Relaxed structures from a DFT study of Cl at the coincidence interface of Mo(110) with N-terminated WC-type TaN(0001)

They can include metastable forms and reference structures, such as a clean host or a free molecule. Learned potentials proposed many of the starting structures, and made any amorphous part.

A slab (ClMo89N56Ta42), relaxed in r2SCAN with the first 43 atoms held:
188
Lattice="0 7.7175 0 -13.6428 0 0 0 0 34.03" pbc="T T F"
Ta -7.311 0.34 13.397
Ta -13.247 1.516 13.412
Ta -2.503 2.002 13.376
Ta -5.38 2.527 13.371
Ta -8.296 3.112 13.43
Ta -0.578 4.255 13.393
Ta -3.467 4.739 13.373
Ta -6.343 5.292 13.394
Ta -12.262 6.477 13.447
Ta -1.54 6.986 13.381
Ta -4.421 7.488 13.366
Ta -10.272 0.92 13.471
Ta -11.268 3.704 13.487
Ta -9.288 5.874 13.455
N -6.949 1.996 14.668
N -7.91 4.771 14.691
N -5.987 6.945 14.685
N -8.869 7.511 14.684
N -12.034 0.483 14.808
N -1.248 0.929 14.797
N -4.09 1.382 14.767
N -9.873 2.564 14.752
N -13.005 3.226 14.801
N -2.207 3.646 14.785
N -5.044 4.138 14.751
N -0.305 5.943 14.792
N -3.147 6.373 14.777
N -10.993 5.407 14.867
Mo -2.553 1.939 16.229
Mo -5.4 2.187 16.242
Mo -0.736 4.326 16.245
Mo -3.5 4.634 16.224
Mo -1.613 6.983 16.233
Mo -4.436 7.294 16.222
Mo -13.432 1.659 16.27
Mo -9.119 4.539 16.331
Mo -6.352 4.677 16.347
Mo -12.505 6.724 16.314
Mo -10.798 1.793 16.408
Mo -8.129 2.03 16.39
Mo -9.86 7.12 16.394
Mo -7.203 7.239 16.376
Mo -11.783 4.179 16.456
N -1.129 0.949 6.516
N -4.054 1.506 6.497
N -6.981 2.056 6.525
N -12.824 3.148 6.546
N -2.103 3.708 6.506
N -5.029 4.263 6.503
N -7.955 4.809 6.542
N -0.156 5.907 6.531
N -3.078 6.466 6.499
N -6.006 7.019 6.511
N -11.852 0.388 6.556
N -9.903 2.596 6.564
N -10.877 5.349 6.565
N -8.93 7.561 6.554
Ta -2.457 2.037 7.529
Ta -5.387 2.59 7.528
Ta -3.432 4.795 7.523
Ta -6.365 5.344 7.542
Ta -1.482 6.996 7.541
Ta -4.409 7.551 7.521
Ta -7.343 0.38 7.556
Ta -10.27 0.921 7.597
Ta -13.18 1.476 7.572
Ta -8.321 3.133 7.576
Ta -11.241 3.676 7.599
Ta -0.509 4.236 7.556
Ta -9.296 5.885 7.591
Ta -12.211 6.433 7.587
N -1.174 0.915 9.124
N -4.11 1.458 9.103
N -7.051 2.009 9.132
N -2.151 3.668 9.113
N -5.091 4.213 9.109
N -8.026 4.767 9.149
N -0.197 5.879 9.139
N -3.129 6.421 9.105
N -6.072 6.968 9.118
N -11.9 0.367 9.166
N -9.968 2.568 9.173
N -12.867 3.125 9.156
N -10.934 5.325 9.175
N -8.999 7.525 9.162
Ta -7.361 0.352 10.521
Ta -13.203 1.473 10.535
Ta -2.483 2.011 10.493
Ta -5.409 2.554 10.493
Ta -8.336 3.112 10.542
Ta -0.534 4.226 10.519
Ta -3.458 4.762 10.489
Ta -6.385 5.311 10.509
Ta -1.508 6.977 10.504
Ta -4.433 7.515 10.486
Ta -10.284 0.916 10.566
Ta -11.256 3.676 10.572
Ta -9.31 5.872 10.558
Ta -12.229 6.434 10.555
N -4.101 1.441 11.929
N -2.164 3.663 11.943
N -5.073 4.197 11.937
N -3.132 6.407 11.933
N -6.044 6.954 11.939
N -11.914 0.385 12.007
N -1.191 0.92 11.956
N -7.022 2.002 11.95
N -9.959 2.572 12.016
N -12.885 3.145 11.994
N -8.001 4.765 11.974
N -10.94 5.336 12.027
N -0.217 5.893 11.973
N -8.981 7.523 11.99
Mo -0.846 0.586 18.501
Mo -6.303 0.712 18.496
Mo -3.574 0.691 18.472
Mo -1.764 3.199 18.496
Mo -7.241 3.282 18.493
Mo -4.483 3.28 18.479
Mo -13.588 5.706 18.545
Mo -8.168 5.828 18.527
Mo -2.664 5.807 18.478
Mo -5.396 5.857 18.478
Mo -11.8 0.554 18.597
Mo -9.061 0.663 18.605
Mo -12.71 3.116 18.619
Mo -9.974 3.195 18.623
Mo -10.879 5.73 18.608
Mo -5.412 1.981 20.739
Mo -2.689 1.95 20.73
Mo -3.601 4.54 20.727
Mo -4.504 7.117 20.735
Mo -1.788 7.09 20.749
Mo -13.612 1.925 20.775
Mo -10.869 1.92 20.814
Mo -8.127 1.942 20.783
Mo -11.791 4.493 20.814
Mo -9.033 4.504 20.796
Mo -6.316 4.55 20.751
Mo -0.886 4.512 20.765
Mo -12.7 7.062 20.788
Mo -9.95 7.071 20.805
Mo -7.214 7.1 20.759
Mo -11.792 0.643 23.011
Mo -9.039 0.647 22.999
Mo -3.61 0.648 22.976
Mo -0.882 0.646 22.991
Mo -6.322 0.654 22.989
Mo -12.704 3.219 22.998
Mo -9.96 3.217 23.018
Mo -7.223 3.235 23.004
Mo -4.509 3.23 22.966
Mo -1.794 3.221 22.973
Mo -13.615 5.791 23.002
Mo -10.879 5.793 23.022
Mo -8.142 5.798 23.009
Mo -5.417 5.802 22.979
Mo -2.7 5.801 22.972
Mo -13.603 1.945 25.237
Mo -10.871 1.948 25.219
Mo -8.136 1.934 25.231
Mo -5.414 1.94 25.215
Mo -2.698 1.937 25.21
Mo -9.046 4.508 25.24
Mo -6.313 4.507 25.235
Mo -3.621 4.53 25.215
Mo -0.894 4.508 25.199
Mo -9.97 7.091 25.249
Mo -7.206 7.06 25.231
Mo -4.514 7.082 25.234
Mo -1.786 7.085 25.231
Mo -11.798 4.523 25.268
Mo -12.696 7.08 25.269
Mo -9.033 0.627 27.341
Mo -6.335 0.676 27.325
Mo -3.623 0.73 27.314
Mo -0.942 0.735 27.348
Mo -7.228 3.148 27.315
Mo -12.709 3.207 27.34
Mo -4.492 3.207 27.318
Mo -1.803 3.266 27.348
Mo -8.209 5.788 27.34
Mo -2.6 5.787 27.346
Mo -11.8 0.645 27.408
Mo -9.985 3.177 27.355
Mo -10.758 5.729 27.421
Mo -0.063 5.845 27.418
Cl -12.144 6.654 29.289

A slab (ClMo88N56Ta42), relaxed in r2SCAN with the first 43 atoms held:
187
Lattice="0 7.7175 0 -13.6428 0 0 0 0 34.03" pbc="T T F"
Ta -7.311 0.34 13.397
Ta -13.247 1.516 13.412
Ta -2.503 2.002 13.376
Ta -5.38 2.527 13.371
Ta -8.296 3.112 13.43
Ta -0.578 4.255 13.393
Ta -3.467 4.739 13.373
Ta -6.343 5.292 13.394
Ta -12.262 6.477 13.447
Ta -1.54 6.986 13.381
Ta -4.421 7.488 13.366
Ta -10.272 0.92 13.471
Ta -11.268 3.704 13.487
Ta -9.288 5.874 13.455
N -6.949 1.996 14.668
N -7.91 4.771 14.691
N -5.987 6.945 14.685
N -8.869 7.511 14.684
N -12.034 0.483 14.808
N -1.248 0.929 14.797
N -4.09 1.382 14.767
N -9.873 2.564 14.752
N -13.005 3.226 14.801
N -2.207 3.646 14.785
N -5.044 4.138 14.751
N -0.305 5.943 14.792
N -3.147 6.373 14.777
N -10.993 5.407 14.867
Mo -2.553 1.939 16.229
Mo -5.4 2.187 16.242
Mo -0.736 4.326 16.245
Mo -3.5 4.634 16.224
Mo -1.613 6.983 16.233
Mo -4.436 7.294 16.222
Mo -13.432 1.659 16.27
Mo -9.119 4.539 16.331
Mo -6.352 4.677 16.347
Mo -12.505 6.724 16.314
Mo -10.798 1.793 16.408
Mo -8.129 2.03 16.39
Mo -9.86 7.12 16.394
Mo -7.203 7.239 16.376
Mo -11.783 4.179 16.456
Cl -5.425 2.575 3.321
Ta -5.352 2.657 5.599
N -4.988 4.386 6.3
N -4.016 1.551 6.369
N -6.967 2.124 6.441
N -2.206 3.704 6.518
N -3.163 6.491 6.548
N -5.974 7.086 6.506
N -11.81 0.387 6.591
N -1.161 0.97 6.551
N -9.807 2.626 6.615
N -12.828 3.162 6.581
N -7.849 4.852 6.567
N -10.816 5.349 6.595
N -0.161 5.91 6.559
N -8.806 7.576 6.605
Ta -6.256 5.374 7.467
Ta -4.359 7.69 7.531
Ta -7.274 0.488 7.561
Ta -10.249 0.915 7.628
Ta -13.18 1.453 7.587
Ta -2.439 2.017 7.607
Ta -8.268 3.155 7.646
Ta -11.234 3.65 7.621
Ta -0.549 4.207 7.576
Ta -3.432 4.81 7.557
Ta -9.278 5.893 7.629
Ta -12.207 6.406 7.596
Ta -1.484 6.976 7.572
N -1.143 0.912 9.145
N -3.996 1.404 9.123
N -2.119 3.664 9.126
N -5.054 4.336 9.085
N -0.186 5.873 9.149
N -3.08 6.422 9.132
N -6.074 7 9.091
N -11.905 0.359 9.175
N -7.16 1.99 9.157
N -9.999 2.56 9.197
N -12.863 3.115 9.17
N -8.074 4.757 9.17
N -10.946 5.317 9.182
N -9.045 7.514 9.193
Ta -5.404 2.566 10.365
Ta -7.374 0.357 10.519
Ta -13.197 1.47 10.549
Ta -2.472 2.004 10.508
Ta -0.525 4.224 10.531
Ta -3.459 4.772 10.489
Ta -6.376 5.321 10.484
Ta -1.494 6.973 10.522
Ta -4.417 7.525 10.486
Ta -10.296 0.91 10.583
Ta -8.349 3.108 10.556
Ta -11.263 3.672 10.584
Ta -9.32 5.869 10.574
Ta -12.23 6.429 10.564
N -4.105 1.449 11.917
N -7.017 2.004 11.94
N -5.079 4.191 11.911
N -3.13 6.41 11.939
N -6.044 6.953 11.938
N -11.915 0.383 12.017
N -1.186 0.919 11.967
N -9.962 2.572 12.027
N -12.884 3.145 12.002
N -2.162 3.665 11.954
N -7.999 4.767 11.979
N -10.94 5.336 12.035
N -0.213 5.891 11.982
N -8.982 7.524 11.998
Mo -0.848 0.584 18.503
Mo -6.303 0.712 18.498
Mo -3.58 0.689 18.473
Mo -1.769 3.198 18.498
Mo -7.238 3.282 18.496
Mo -4.483 3.281 18.485
Mo -13.591 5.703 18.543
Mo -8.162 5.827 18.525
Mo -2.667 5.808 18.477
Mo -5.398 5.855 18.48
Mo -11.803 0.552 18.595
Mo -9.058 0.661 18.605
Mo -12.709 3.116 18.619
Mo -9.971 3.194 18.623
Mo -10.876 5.728 18.608
Mo -5.411 1.979 20.749
Mo -2.692 1.957 20.73
Mo -3.603 4.537 20.735
Mo -4.498 7.117 20.742
Mo -1.792 7.093 20.74
Mo -13.621 1.925 20.778
Mo -10.868 1.918 20.812
Mo -8.122 1.939 20.788
Mo -11.797 4.485 20.804
Mo -9.03 4.499 20.796
Mo -6.313 4.545 20.762
Mo -0.89 4.516 20.763
Mo -12.699 7.061 20.779
Mo -9.951 7.062 20.796
Mo -7.213 7.097 20.77
Mo -11.794 0.647 22.991
Mo -3.607 0.646 22.973
Mo -0.883 0.646 22.972
Mo -9.046 0.657 22.995
Mo -6.315 0.652 22.987
Mo -12.702 3.221 22.993
Mo -9.961 3.227 23.004
Mo -7.207 3.239 23.021
Mo -4.505 3.219 22.986
Mo -1.805 3.22 22.988
Mo -13.622 5.792 22.989
Mo -10.864 5.794 23.009
Mo -8.135 5.807 23.007
Mo -5.427 5.782 22.995
Mo -2.707 5.786 22.981
Mo -13.609 1.936 25.218
Mo -10.879 1.929 25.25
Mo -8.167 1.93 25.169
Mo -2.702 1.963 25.21
Mo -11.785 4.511 25.237
Mo -9.029 4.492 25.248
Mo -3.626 4.52 25.238
Mo -0.871 4.507 25.225
Mo -12.695 7.082 25.228
Mo -9.976 7.082 25.21
Mo -7.214 7.058 25.223
Mo -4.509 7.076 25.186
Mo -1.783 7.083 25.23
Mo -5.467 1.957 25.287
Mo -6.304 4.5 25.264
Mo -3.681 0.675 27.25
Mo -8.96 0.669 27.331
Mo -0.833 0.705 27.342
Mo -9.955 3.183 27.319
Mo -1.715 3.235 27.302
Mo -13.613 5.82 27.342
Mo -8.28 5.782 27.308
Mo -2.626 5.893 27.272
Mo -11.801 0.641 27.358
Mo -12.713 3.258 27.361
Mo -10.853 5.786 27.352
Mo -6.757 1.959 27.487
Mo -5.965 7.402 27.534

A slab (Mo89N56Ta42), relaxed in r2SCAN with the first 43 atoms held:
187
Lattice="0 7.7175 0 -13.6428 0 0 0 0 34.03" pbc="T T F"
Ta -7.311 0.34 13.397
Ta -13.247 1.516 13.412
Ta -2.503 2.002 13.376
Ta -5.38 2.527 13.371
Ta -8.296 3.112 13.43
Ta -0.578 4.255 13.393
Ta -3.467 4.739 13.373
Ta -6.343 5.292 13.394
Ta -12.262 6.477 13.447
Ta -1.54 6.986 13.381
Ta -4.421 7.488 13.366
Ta -10.272 0.92 13.471
Ta -11.268 3.704 13.487
Ta -9.288 5.874 13.455
N -6.949 1.996 14.668
N -7.91 4.771 14.691
N -5.987 6.945 14.685
N -8.869 7.511 14.684
N -12.034 0.483 14.808
N -1.248 0.929 14.797
N -4.09 1.382 14.767
N -9.873 2.564 14.752
N -13.005 3.226 14.801
N -2.207 3.646 14.785
N -5.044 4.138 14.751
N -0.305 5.943 14.792
N -3.147 6.373 14.777
N -10.993 5.407 14.867
Mo -2.553 1.939 16.229
Mo -5.4 2.187 16.242
Mo -0.736 4.326 16.245
Mo -3.5 4.634 16.224
Mo -1.613 6.983 16.233
Mo -4.436 7.294 16.222
Mo -13.432 1.659 16.27
Mo -9.119 4.539 16.331
Mo -6.352 4.677 16.347
Mo -12.505 6.724 16.314
Mo -10.798 1.793 16.408
Mo -8.129 2.03 16.39
Mo -9.86 7.12 16.394
Mo -7.203 7.239 16.376
Mo -11.783 4.179 16.456
Ta -5.37 2.632 5.677
N -4.035 1.511 6.332
N -5.038 4.338 6.327
N -6.999 2.068 6.391
N -1.188 0.957 6.544
N -2.232 3.693 6.519
N -7.86 4.78 6.549
N -3.132 6.499 6.53
N -5.986 7.11 6.515
N -11.841 0.384 6.582
N -9.831 2.617 6.6
N -12.828 3.172 6.58
N -10.824 5.352 6.588
N -0.149 5.891 6.551
N -8.881 7.614 6.58
Ta -7.308 0.414 7.594
Ta -10.274 0.924 7.615
Ta -13.204 1.468 7.583
Ta -2.468 2.019 7.589
Ta -8.262 3.14 7.612
Ta -11.236 3.658 7.617
Ta -0.585 4.203 7.574
Ta -3.477 4.83 7.581
Ta -6.297 5.408 7.581
Ta -9.232 5.898 7.585
Ta -12.212 6.409 7.591
Ta -1.484 6.962 7.558
Ta -4.381 7.613 7.566
N -1.149 0.916 9.141
N -4.004 1.403 9.113
N -7.151 1.986 9.141
N -2.13 3.669 9.125
N -5.059 4.339 9.11
N -0.195 5.872 9.147
N -3.103 6.421 9.135
N -6.076 6.986 9.132
N -11.905 0.356 9.17
N -9.998 2.562 9.19
N -12.87 3.111 9.167
N -8.034 4.772 9.151
N -10.951 5.312 9.175
N -9.02 7.509 9.178
Ta -5.405 2.566 10.367
Ta -7.373 0.359 10.526
Ta -13.199 1.469 10.546
Ta -2.474 2.005 10.503
Ta -8.346 3.108 10.544
Ta -0.527 4.223 10.529
Ta -3.458 4.77 10.496
Ta -6.377 5.319 10.51
Ta -1.496 6.974 10.517
Ta -4.417 7.528 10.495
Ta -10.294 0.909 10.576
Ta -11.263 3.671 10.58
Ta -9.318 5.868 10.563
Ta -12.23 6.428 10.56
N -4.105 1.453 11.919
N -7.018 2.007 11.939
N -5.076 4.188 11.92
N -3.129 6.411 11.941
N -6.043 6.958 11.946
N -11.915 0.382 12.014
N -1.187 0.919 11.965
N -9.96 2.571 12.022
N -12.884 3.144 12.001
N -2.161 3.663 11.954
N -8.003 4.765 11.979
N -10.941 5.335 12.031
N -0.213 5.891 11.98
N -8.984 7.522 11.995
Mo -0.846 0.586 18.5
Mo -6.305 0.712 18.495
Mo -3.575 0.687 18.473
Mo -1.766 3.199 18.495
Mo -7.239 3.282 18.495
Mo -4.483 3.28 18.481
Mo -13.589 5.703 18.544
Mo -8.165 5.827 18.526
Mo -2.664 5.805 18.477
Mo -5.4 5.855 18.477
Mo -11.802 0.551 18.596
Mo -9.061 0.661 18.605
Mo -12.706 3.113 18.62
Mo -9.973 3.195 18.626
Mo -10.877 5.728 18.612
Mo -5.415 1.982 20.74
Mo -2.687 1.954 20.735
Mo -3.6 4.54 20.729
Mo -4.5 7.121 20.733
Mo -1.785 7.086 20.745
Mo -13.616 1.923 20.777
Mo -10.867 1.918 20.819
Mo -8.127 1.941 20.788
Mo -11.796 4.486 20.811
Mo -9.034 4.5 20.796
Mo -6.317 4.547 20.76
Mo -0.88 4.51 20.762
Mo -12.7 7.063 20.787
Mo -9.953 7.062 20.802
Mo -7.215 7.1 20.769
Mo -11.791 0.642 23.009
Mo -3.603 0.647 22.955
Mo -0.88 0.646 22.986
Mo -9.043 0.656 23.005
Mo -6.32 0.655 22.98
Mo -12.7 3.216 23.009
Mo -9.964 3.223 23.009
Mo -7.22 3.242 23.009
Mo -4.507 3.219 22.973
Mo -1.798 3.221 22.983
Mo -13.618 5.791 23
Mo -10.867 5.792 23.018
Mo -8.137 5.807 23.014
Mo -5.425 5.786 22.982
Mo -2.693 5.794 22.965
Mo -13.61 1.938 25.246
Mo -8.146 1.923 25.179
Mo -5.434 1.953 25.213
Mo -2.691 1.954 25.2
Mo -11.787 4.503 25.25
Mo -3.623 4.539 25.223
Mo -0.877 4.513 25.235
Mo -9.964 7.061 25.23
Mo -7.197 7.068 25.234
Mo -4.494 7.092 25.156
Mo -1.795 7.105 25.241
Mo -10.863 1.909 25.264
Mo -9.026 4.479 25.252
Mo -6.316 4.509 25.267
Mo -12.7 7.076 25.251
Mo -3.684 0.709 27.341
Mo -9.953 3.152 27.327
Mo -1.811 3.234 27.341
Mo -4.41 3.289 27.315
Mo -8.246 5.702 27.335
Mo -2.716 5.857 27.312
Mo -11.783 0.615 27.365
Mo -8.976 0.563 27.359
Mo -0.889 0.679 27.356
Mo -12.671 3.236 27.362
Mo -10.861 5.774 27.354
Mo -0.002 5.78 27.358
Mo -6.751 1.775 27.519
Mo -5.879 7.172 27.527

A slab (ClMo88N56Ta42), relaxed in r2SCAN with the first 43 atoms held:
187
Lattice="0 7.7175 0 -13.6428 0 0 0 0 34.03" pbc="T T F"
Ta -7.311 0.34 13.397
Ta -13.247 1.516 13.412
Ta -2.503 2.002 13.376
Ta -5.38 2.527 13.371
Ta -8.296 3.112 13.43
Ta -0.578 4.255 13.393
Ta -3.467 4.739 13.373
Ta -6.343 5.292 13.394
Ta -12.262 6.477 13.447
Ta -1.54 6.986 13.381
Ta -4.421 7.488 13.366
Ta -10.272 0.92 13.471
Ta -11.268 3.704 13.487
Ta -9.288 5.874 13.455
N -6.949 1.996 14.668
N -7.91 4.771 14.691
N -5.987 6.945 14.685
N -8.869 7.511 14.684
N -12.034 0.483 14.808
N -1.248 0.929 14.797
N -4.09 1.382 14.767
N -9.873 2.564 14.752
N -13.005 3.226 14.801
N -2.207 3.646 14.785
N -5.044 4.138 14.751
N -0.305 5.943 14.792
N -3.147 6.373 14.777
N -10.993 5.407 14.867
Mo -2.553 1.939 16.229
Mo -5.4 2.187 16.242
Mo -0.736 4.326 16.245
Mo -3.5 4.634 16.224
Mo -1.613 6.983 16.233
Mo -4.436 7.294 16.222
Mo -13.432 1.659 16.27
Mo -9.119 4.539 16.331
Mo -6.352 4.677 16.347
Mo -12.505 6.724 16.314
Mo -10.798 1.793 16.408
Mo -8.129 2.03 16.39
Mo -9.86 7.12 16.394
Mo -7.203 7.239 16.376
Mo -11.783 4.179 16.456
N -1.129 0.95 6.517
N -4.053 1.507 6.498
N -6.98 2.057 6.526
N -12.824 3.148 6.547
N -2.102 3.709 6.506
N -5.028 4.264 6.503
N -7.954 4.81 6.542
N -0.155 5.908 6.531
N -3.077 6.467 6.499
N -6.005 7.019 6.512
N -11.851 0.389 6.557
N -9.902 2.596 6.564
N -10.876 5.35 6.565
N -8.929 7.561 6.554
Ta -2.456 2.038 7.529
Ta -5.387 2.59 7.528
Ta -3.432 4.795 7.524
Ta -6.365 5.345 7.542
Ta -1.482 6.996 7.541
Ta -4.409 7.552 7.521
Ta -7.343 0.381 7.556
Ta -10.27 0.921 7.597
Ta -13.18 1.476 7.572
Ta -8.32 3.134 7.576
Ta -11.241 3.676 7.6
Ta -0.508 4.236 7.557
Ta -9.296 5.885 7.591
Ta -12.21 6.433 7.588
N -1.174 0.915 9.124
N -4.11 1.458 9.104
N -7.051 2.009 9.132
N -2.151 3.668 9.113
N -5.091 4.213 9.109
N -8.026 4.767 9.15
N -0.197 5.879 9.139
N -3.13 6.421 9.105
N -6.072 6.968 9.118
N -11.9 0.367 9.166
N -9.968 2.568 9.173
N -12.867 3.125 9.156
N -10.934 5.325 9.175
N -8.999 7.525 9.162
Ta -7.361 0.352 10.521
Ta -13.203 1.473 10.536
Ta -2.483 2.011 10.493
Ta -5.409 2.554 10.493
Ta -8.336 3.112 10.542
Ta -0.534 4.226 10.519
Ta -3.458 4.762 10.489
Ta -6.385 5.311 10.509
Ta -1.508 6.977 10.504
Ta -4.433 7.515 10.487
Ta -10.284 0.916 10.566
Ta -11.256 3.676 10.572
Ta -9.31 5.872 10.559
Ta -12.229 6.434 10.555
N -4.101 1.441 11.929
N -2.164 3.663 11.944
N -5.073 4.197 11.937
N -3.132 6.407 11.933
N -6.044 6.954 11.939
N -11.914 0.385 12.007
N -1.191 0.92 11.955
N -7.022 2.002 11.95
N -9.959 2.572 12.016
N -12.885 3.145 11.994
N -8.001 4.765 11.974
N -10.94 5.336 12.027
N -0.218 5.893 11.973
N -8.982 7.523 11.99
Mo -0.848 0.588 18.503
Mo -6.3 0.713 18.497
Mo -3.574 0.691 18.474
Mo -1.768 3.2 18.495
Mo -7.24 3.282 18.492
Mo -4.481 3.28 18.483
Mo -13.591 5.707 18.544
Mo -8.164 5.827 18.523
Mo -2.663 5.809 18.481
Mo -5.396 5.856 18.48
Mo -11.801 0.552 18.592
Mo -9.058 0.663 18.603
Mo -12.712 3.116 18.622
Mo -9.975 3.195 18.62
Mo -10.88 5.731 18.611
Mo -5.413 1.981 20.738
Mo -2.686 1.95 20.739
Mo -3.599 4.541 20.733
Mo -4.498 7.115 20.738
Mo -13.614 1.929 20.769
Mo -10.866 1.921 20.809
Mo -8.125 1.942 20.778
Mo -11.794 4.492 20.81
Mo -9.029 4.504 20.793
Mo -6.309 4.549 20.754
Mo -0.89 4.514 20.765
Mo -12.707 7.069 20.789
Mo -9.95 7.066 20.795
Mo -7.214 7.102 20.763
Mo -1.792 7.088 20.755
Mo -11.79 0.646 22.996
Mo -0.889 0.64 23.002
Mo -9.035 0.657 23.002
Mo -6.313 0.655 22.98
Mo -3.614 0.653 22.984
Mo -12.706 3.221 22.994
Mo -9.958 3.226 22.998
Mo -7.218 3.24 23.008
Mo -4.497 3.235 22.979
Mo -1.79 3.228 22.974
Mo -13.617 5.795 22.999
Mo -10.868 5.793 23.005
Mo -8.132 5.801 23.004
Mo -5.414 5.808 22.984
Mo -2.696 5.801 22.986
Mo -13.609 1.933 25.226
Mo -10.872 1.939 25.221
Mo -8.15 1.913 25.187
Mo -2.703 1.942 25.228
Mo -5.422 1.952 25.23
Mo -11.778 4.506 25.223
Mo -6.317 4.504 25.216
Mo -3.618 4.521 25.23
Mo -0.894 4.534 25.237
Mo -12.69 7.074 25.247
Mo -9.958 7.08 25.225
Mo -7.204 7.061 25.245
Mo -4.49 7.087 25.232
Mo -1.8 7.077 25.245
Mo -9.034 4.511 25.259
Mo -9.051 0.627 27.33
Mo -11.76 0.665 27.347
Mo -6.368 0.708 27.32
Mo -0.837 0.713 27.306
Mo -3.626 0.781 27.292
Mo -9.972 3.231 27.337
Mo -4.454 3.173 27.318
Mo -1.737 3.215 27.31
Mo -12.685 3.267 27.347
Mo -13.551 5.816 27.321
Mo -7.231 3.149 27.364
Mo -10.844 5.793 27.359
Mo -8.146 5.828 27.369
Cl -6.339 4.801 28.943
